Relaxed structures from a DFT study of an O vacancy near the interface of amorphous Al2O3 on amorphous InGaZnO4

They can include metastable forms and reference structures, such as a clean host or a free molecule. Learned potentials proposed many of the starting structures, and made any amorphous part.

A periodic cell (Al104Ga40In40O315Zn40), relaxed in HSE06:
539
Lattice="11 11 0 -11 11 0 0 0 25.6374" pbc="T T T"
O 0.753 21.126 0.003
Ga -2.705 3.745 0.247
O -3.407 9.343 0.172
O 0.315 9.937 0.239
In 2.532 3.876 0.387
O 7.627 9.337 0.441
In 2.624 14.948 0.483
O 5.693 7.149 0.61
O -5.268 7.156 0.606
Zn -7.533 11.542 0.682
Zn 3.52 11.56 0.67
Zn -4.392 10.802 0.809
O -1.978 5.322 0.991
In -7.355 7.578 1.033
In -1.558 9.068 1.036
Zn 7.311 11.213 0.951
Ga -5.342 16.265 1.015
In 3.607 7.472 1.052
O 1.439 7.715 1.117
O -5.167 14.106 1.052
Ga 5.674 16.277 1.059
O 1.52 18.808 1.131
O 3.813 5.331 1.218
In -0.003 6.144 1.169
O 5.766 14.226 1.159
In 0.21 17.218 1.237
O 3.831 16.423 1.29
Zn -0.127 14.016 1.465
O -1.833 17.355 1.522
In -1.817 19.514 1.533
O 0.306 1.052 1.636
O -2.038 2.727 1.647
Zn -0.127 2.966 1.582
O 3.354 9.818 1.578
O -7.655 9.851 1.607
O 0.025 12.088 1.613
O 2.936 13.207 1.643
O -2.044 14.531 1.611
O -7.923 13.23 1.666
Zn 1.493 9.604 1.816
Zn -9.598 9.744 1.78
O 0.87 4.484 2.212
O 0.925 15.443 2.217
O -5.322 11.241 2.392
O 5.796 11.321 2.38
O -1.331 7.509 2.509
O -2.253 10.477 2.483
O 8.618 10.812 2.51
Ga -5.185 13.083 2.518
Ga 5.753 13.138 2.572
O -4.633 5.577 2.841
Zn -2.577 5.774 2.84
Zn -2.635 16.284 2.819
O -4.639 16.441 2.802
Ga 10.289 11.385 2.99
O -6.736 7.717 3.075
O 4.333 7.684 3.059
Ga -0.683 11.24 3.057
O 0.405 9.732 3.449
In 4.279 9.907 3.448
In -6.803 9.892 3.525
Ga -8.139 13.048 3.457
Ga 2.785 13.068 3.453
O 0.409 20.915 3.478
Zn -2.213 2.885 3.56
O -3.724 12.924 3.601
Zn -2.076 13.755 3.571
O 0.843 17.758 3.58
O 1.093 6.744 3.7
Ga -0.46 19.163 3.845
Ga -0.255 7.967 3.941
O 7.053 13.175 3.885
O -6.34 13.656 3.869
O 4.525 13.738 3.86
Zn 4.905 15.741 3.942
Ga 1.357 4.893 3.961
Zn -6.017 15.671 3.968
Ga 1.267 15.913 3.987
O 2.868 11.372 4.092
Zn 2.703 18.192 4.119
O -1.752 4.604 4.243
In -3.656 10.87 4.153
In 7.307 10.982 4.197
O -8.075 11.412 4.232
Zn 2.912 7.131 4.263
In -5.036 7.336 4.309
In 6.032 7.336 4.28
O -1.677 15.439 4.347
O 1.677 3.041 4.402
O 6 9.398 4.448
O 1.626 14.051 4.443
O -0.913 1.523 4.461
O -5.038 9.396 4.477
O -0.862 12.412 4.455
O 3.123 16.283 4.535
O 3.219 5.197 4.567
O -3.154 6.968 5.033
Zn -9.454 10.24 5.029
Zn 1.601 10.202 5.017
O -8.127 8.837 5.095
O 2.972 8.858 5.098
O -3.135 17.923 5.056
O -2.273 10.095 5.519
O 8.697 10.12 5.526
Ga 5.675 13.481 5.476
O -4.813 15.197 5.502
O 6.077 15.303 5.526
Ga -5.372 13.433 5.551
Zn 0.11 2.991 5.661
O -0.388 8.146 5.726
Zn 0.09 14.038 5.711
O -0.405 19.199 5.679
O 0.834 4.95 5.872
In -2.811 5.069 5.927
O -4.424 11.944 5.91
O 0.823 15.989 5.89
O 6.526 11.945 5.974
In -2.77 16.043 5.97
O -5.981 6.88 6.144
O 5.039 6.857 6.117
In 2.753 4.079 6.386
In 2.76 15.091 6.357
In -1.231 11.56 6.482
In 9.755 11.584 6.46
In -2.365 8.256 6.576
O -6.91 13.35 6.599
O 4.104 13.371 6.573
In -2.368 19.273 6.571
Zn 0.26 6.579 6.713
O 0.819 10.767 6.718
Zn 0.247 17.644 6.659
O -10.195 10.796 6.753
In -7.197 8.325 6.896
In 3.874 8.344 6.91
O -1.278 2.625 7.035
O -1.303 13.61 7.017
Zn -8.311 11.969 7.1
Zn 2.707 11.995 7.114
O 1.463 2.583 7.199
O 1.461 13.6 7.214
O -6.87 10.421 7.269
O 4.128 10.436 7.292
Zn -5.406 5.428 7.372
O -1.625 6.343 7.362
Zn -5.384 16.446 7.401
O -1.616 17.357 7.368
O 1.722 7.734 7.6
In -4.65 10.848 7.64
O 1.696 18.755 7.607
In 6.353 10.858 7.684
O -3.589 4.456 7.755
O -3.943 8.861 7.823
O 7.044 8.856 7.832
O -3.592 15.472 7.795
Ga 0.818 9.344 7.921
Ga 0.8 20.366 7.939
O 3.98 4.523 8.001
O 3.952 15.532 8.006
O -2.581 11.446 8.134
O 8.428 11.455 8.14
In -2.934 13.579 8.489
In 8.066 13.581 8.481
Ga 4.39 13.754 8.543
O -4.94 12.91 8.634
Ga -6.614 13.744 8.564
O -0.871 9.09 8.653
O 6.061 12.924 8.663
O -0.882 20.098 8.672
In 0.226 3.044 8.827
In 0.238 14.05 8.85
Zn -2.469 5.533 8.99
O -6.834 8.356 9.001
O 4.181 8.363 9.01
Zn -2.444 16.541 9.007
O -7.691 12.197 9.112
O 3.306 12.209 9.116
Ga -7.135 10.254 9.16
Ga 3.864 10.262 9.179
O -5.092 6.136 9.27
O 5.899 6.147 9.292
O -9.039 9.811 9.366
O 1.963 9.805 9.359
O -0.051 1.139 9.616
O -1.595 3.806 9.62
Zn 2.264 7.628 9.564
In -4.74 8.166 9.629
O -0.052 12.119 9.571
O -1.586 14.801 9.619
Zn 2.251 18.63 9.572
In 6.272 8.174 9.655
O -5.331 10.408 9.768
O 5.666 10.42 9.797
O 1.68 3.919 10.005
In -1.647 10.921 9.956
In 9.355 10.929 9.963
O 1.68 14.924 10.023
Ga -1.019 7.918 10.145
O -2.673 7.065 10.219
Zn -9.343 11.544 10.18
Zn 1.65 11.539 10.171
O -2.671 18.069 10.234
Ga -1.017 18.925 10.159
Ga 4.697 5.312 10.385
O 0.494 6.955 10.389
O -6.485 14.454 10.374
O 4.516 14.457 10.367
Ga 4.694 16.314 10.361
O 0.492 17.957 10.407
Zn -4.881 12.246 10.541
Zn 6.115 12.28 10.562
O -2.927 12.489 10.583
O 8.073 12.489 10.598
O 3.217 6.459 10.769
O 3.215 17.453 10.764
Ga 2.862 3.041 11.191
Ga 2.874 14.037 11.189
O -1.254 9.386 11.311
O -1.253 20.394 11.32
In 1.23 5.37 11.588
In 1.228 16.363 11.6
In -1.816 2.838 11.701
O 2.177 12.442 11.745
In -1.836 13.831 11.72
O -8.813 12.442 11.758
O -5.115 8.501 11.943
O -7.629 9.368 11.888
O 3.376 9.377 11.885
O -5.554 5.945 12.021
O 5.443 5.948 12.04
Zn -3.456 6.261 11.954
Ga -6.779 7.533 11.993
Ga 4.222 7.538 12.001
O 5.888 8.504 11.951
Zn -3.458 17.268 11.97
O -0.061 3.727 12.164
O -5.731 12.221 12.246
O -0.078 14.722 12.172
O 5.255 12.24 12.261
O -2.869 4.511 12.406
Zn -6.012 10.339 12.421
Zn 4.993 10.351 12.419
O -2.881 15.514 12.412
O 2.856 4.293 12.503
O 2.85 15.28 12.511
O -0.848 12.146 12.835
O -0.847 1.164 12.851
Ga 0.979 1.297 13.131
Ga -1.207 8.919 13.103
Ga 0.975 12.302 13.122
Ga -1.208 19.922 13.106
O -2.706 7.744 13.199
O -2.709 18.75 13.209
O 0.55 8.265 13.437
Ga -8.724 9.112 13.365
Ga 2.282 9.123 13.365
Zn 4.359 15.918 13.439
O 0.544 19.259 13.443
Zn 4.362 4.91 13.455
O 3.274 7.354 13.536
O 3.273 18.336 13.528
O 0.619 5.589 13.663
Ga -5.053 13.038 13.707
Ga 5.936 13.054 13.723
O 0.611 16.582 13.67
Ga -4.314 8.426 13.757
Ga 6.686 8.437 13.769
O -3.201 13.191 13.811
O 7.787 13.194 13.833
Al 0.009 3.986 13.912
Al -0.008 14.984 13.92
O -9.478 10.754 13.963
O 1.527 10.765 13.959
O -5.122 14.838 14.031
O 5.881 14.86 14.03
Al -3.226 4.057 14.071
O -4.75 10.175 14.076
O 6.245 10.186 14.081
Al -3.238 15.061 14.079
O 1.042 2.64 14.359
O 1.023 13.634 14.363
O -1.507 9.917 14.593
O 9.487 9.925 14.589
Al 0.667 6.963 14.664
Al 0.658 17.957 14.669
O -1.506 3.861 14.848
In -1.695 12.048 14.808
In 9.299 12.055 14.817
O -1.524 14.866 14.855
O -3.515 5.563 15.05
O -7.908 9.207 15.128
O 3.099 9.225 15.132
O -3.529 16.575 15.055
O -5.246 7.589 15.215
O 5.754 7.611 15.231
Al -7.344 7.486 15.337
Al 3.659 7.506 15.347
O 4.151 5.696 15.371
O -5.667 12.44 15.389
O 5.315 12.445 15.396
O 4.143 16.679 15.368
O -0.788 7.213 15.605
O -0.794 18.213 15.611
Al -9.06 10.416 15.707
Al 1.941 10.428 15.7
Al -4.804 10.915 15.676
Al 6.187 10.926 15.683
Al -5.154 5.643 15.829
O 1.991 6.754 15.761
O 1.985 17.742 15.76
O 3.089 3.4 15.875
O 3.07 14.387 15.886
Al -5.154 16.678 15.857
Al -1.164 8.947 16.046
Al -1.169 19.953 16.035
Al 1.409 2.53 16.127
Al 2.502 5.052 16.139
Al -2.343 6.462 16.069
Al 1.383 13.523 16.135
Al 2.486 16.037 16.138
Al -2.352 17.465 16.079
O -3.165 11.279 16.232
O 7.828 11.283 16.24
O -8.763 11.993 16.324
O 2.224 11.995 16.34
O -0.457 1.873 16.423
O 0.719 4.262 16.409
O -2.797 8.217 16.373
O 8.205 8.229 16.377
O 0.458 9.645 16.405
O -0.479 12.873 16.417
Al -6.391 13.742 16.439
O 0.696 15.253 16.416
O 0.444 20.647 16.411
Al 4.589 13.733 16.456
Al -1.144 3.565 16.687
Al -1.154 14.567 16.7
O -5.455 9.733 16.794
O 5.535 9.751 16.807
O -5.238 15.085 16.804
O 5.758 15.063 16.795
Al -4.483 8.186 16.923
Al 6.522 8.22 16.936
O -2.067 5.116 17.209
O -2.92 13.77 17.236
O 8.094 13.769 17.224
O -2.077 16.115 17.213
O -7.018 7.659 17.284
O 3.982 7.675 17.299
O -4.337 6.359 17.362
O -4.337 17.391 17.379
Al -3.695 4.274 17.623
Al -3.694 15.28 17.641
O -8.284 10.13 17.684
O 2.72 10.146 17.71
Al -6.801 9.305 17.834
Al -3.082 12.121 17.782
Al 7.913 12.124 17.795
O 2.612 5.228 17.898
Al 4.201 9.318 17.867
O -6.71 12.886 17.935
O 2.595 16.212 17.896
O 4.281 12.89 17.959
O 1.544 2.529 18.117
Al 0.981 9.55 18.119
O 1.516 13.518 18.133
Al 0.968 20.549 18.127
Al -8.377 12.013 18.164
Al 2.618 12.023 18.184
Al 2.765 17.877 18.337
Al 2.777 6.889 18.36
O -0.712 3.467 18.544
Al 1.136 4.317 18.488
Al 1.136 15.305 18.521
O 1.392 7.919 18.592
O -0.794 9.046 18.596
O -0.735 14.462 18.576
O 1.375 18.901 18.553
O -0.792 20.071 18.643
Al -0.097 1.778 18.715
O -4.249 8.458 18.706
O 6.771 8.503 18.715
O -4.499 11.5 18.656
O 6.497 11.518 18.674
O -1.663 11.79 18.774
O 9.346 11.787 18.765
Al -0.105 12.782 18.763
O 0.097 5.723 18.87
O -10.117 11.184 18.861
O 0.855 11.168 18.887
O 0.097 16.703 18.924
Al -3.781 6.747 19.133
Al -3.778 17.796 19.139
Al -1.536 5.011 19.247
O -3.521 4.681 19.334
Al -0.295 7.396 19.303
Al -1.545 16.012 19.297
Al -0.303 18.399 19.291
O -2.057 6.794 19.371
O -3.526 15.69 19.353
O -2.056 17.797 19.351
Al -5.9 12.435 19.459
Al 5.103 12.46 19.494
O -6.416 9.321 19.612
O 4.575 9.327 19.642
Al -1.475 10.277 19.659
Al 9.496 10.295 19.703
Al -4.586 9.929 19.782
Al 6.402 9.947 19.817
O -7.615 11.776 19.892
O 3.332 11.825 19.923
O 3.514 17.738 19.93
O 3.508 6.762 19.964
O 1.865 4.277 20.279
O -5.021 6.341 20.338
O 5.985 6.386 20.341
O 1.897 15.229 20.286
O -5.054 13.788 20.406
O 0.463 1.89 20.492
O -2.968 10.115 20.494
O 8.003 10.188 20.543
O 0.45 12.882 20.537
O 5.97 13.754 20.46
Al -6.11 7.725 20.702
Al -10.016 11.174 20.75
Al 4.89 7.757 20.761
O -8.975 9.692 20.801
Al 1.004 11.164 20.767
Al -4.858 15.629 20.753
Al 6.144 15.573 20.761
O 2.069 9.704 20.864
O -5.357 11.309 20.907
O 5.558 11.309 20.905
O -1.236 4.697 21.005
Al 2.978 5.455 21.005
O 0.136 7.402 21.026
Al -7.28 10.315 20.963
Al 3.764 10.402 21.005
Al 2.967 16.449 20.997
O 0.106 18.438 21.002
O -0.541 10.339 21.104
O -1.298 15.73 21.076
O -0.555 21.401 21.134
Al 1.359 3.022 21.414
O -4.753 8.729 21.426
O 6.251 8.76 21.458
Al 1.346 14.029 21.458
O 4.412 4.566 21.59
O 4.386 15.547 21.616
Al -4.458 12.669 21.696
Al 0.147 5.712 21.831
Al 1.707 8.119 21.777
Al 6.566 12.596 21.82
Al 1.635 19.146 21.753
O -7.314 8.328 21.945
Al 0.1 16.797 21.887
O 3.676 8.299 22.015
O 1.92 6.273 22.144
Al -3.331 9.477 22.087
O 1.917 17.316 22.106
Al 7.62 9.611 22.171
O -2.782 13.178 22.206
O 8.251 13.23 22.194
Al -2.194 3.985 22.301
O -3.801 4.774 22.264
O -8.214 13.449 22.343
Al -2.254 14.948 22.33
O -3.852 15.764 22.3
O 2.714 13.422 22.473
O 0.568 3.98 22.616
O -9.911 11.414 22.555
O 1.03 11.373 22.582
O 0.556 15.05 22.617
O -7.112 10.888 22.742
O 3.877 10.915 22.818
O -1.884 8.942 22.944
Al -0.344 10.138 22.865
Al 4.154 14.343 22.899
Al -6.806 14.354 22.854
Al -0.353 21.251 22.919
O 9.093 9.131 23.035
O 6.994 11.096 23.04
O -3.878 10.969 23.075
O -5.412 13.245 23.09
O 5.625 13.382 23.13
Al -8.448 11.925 23.241
O 0.781 19.825 23.234
O -0.924 5.868 23.277
O 0.799 8.775 23.283
Al 2.478 11.858 23.336
O -0.824 17.127 23.334
O -5.891 6.452 23.544
O 5.126 6.478 23.527
Al -6.823 7.889 23.566
Al 4.224 7.933 23.635
Al -4.385 5.676 23.669
Al -5.618 10.756 23.67
Al -2.598 12.166 23.702
Al -4.323 16.806 23.686
Al -1.611 7.379 23.786
Al 5.368 10.835 23.81
Al 8.676 12.662 23.855
Al -1.561 18.581 23.893
O -1.745 3.526 24.09
O -3.33 7.047 24.129
O -1.087 11.359 24.117
O -1.775 14.831 24.074
Al 0.01 4.181 24.25
O -5.566 9.066 24.179
O 10.042 11.584 24.151
O -3.306 18.188 24.193
O 5.448 9.123 24.272
Al 0.004 15.142 24.255
O -6.89 14.443 24.615
O 4.066 14.48 24.66
O 2.898 19.054 24.717
O 2.895 8.065 24.761
O -8.719 12.049 24.913
Al 1.1 8.38 25.019
O 2.073 11.687 25
O -3.496 12.919 25.039
Al -5.369 13.449 24.988
Al 5.699 13.582 25.034
Al 1.124 19.52 24.995
O -4.307 4.577 25.09
Al -4.396 8.089 25.087
O -4.233 15.737 25.14
O 1.062 5.233 25.211
Al 6.626 8.2 25.229
O -5.779 11.657 25.213
O 5.139 11.832 25.243
O 7.515 12.911 25.2
O 0.27 13.623 25.204
O 0.464 2.769 25.314
O -0.698 7.69 25.267
O 1.055 16.111 25.289
Al 0.515 0.894 25.404
Al 0.324 11.8 25.427
O -0.634 18.912 25.367
Ga -2.828 14.582 25.611
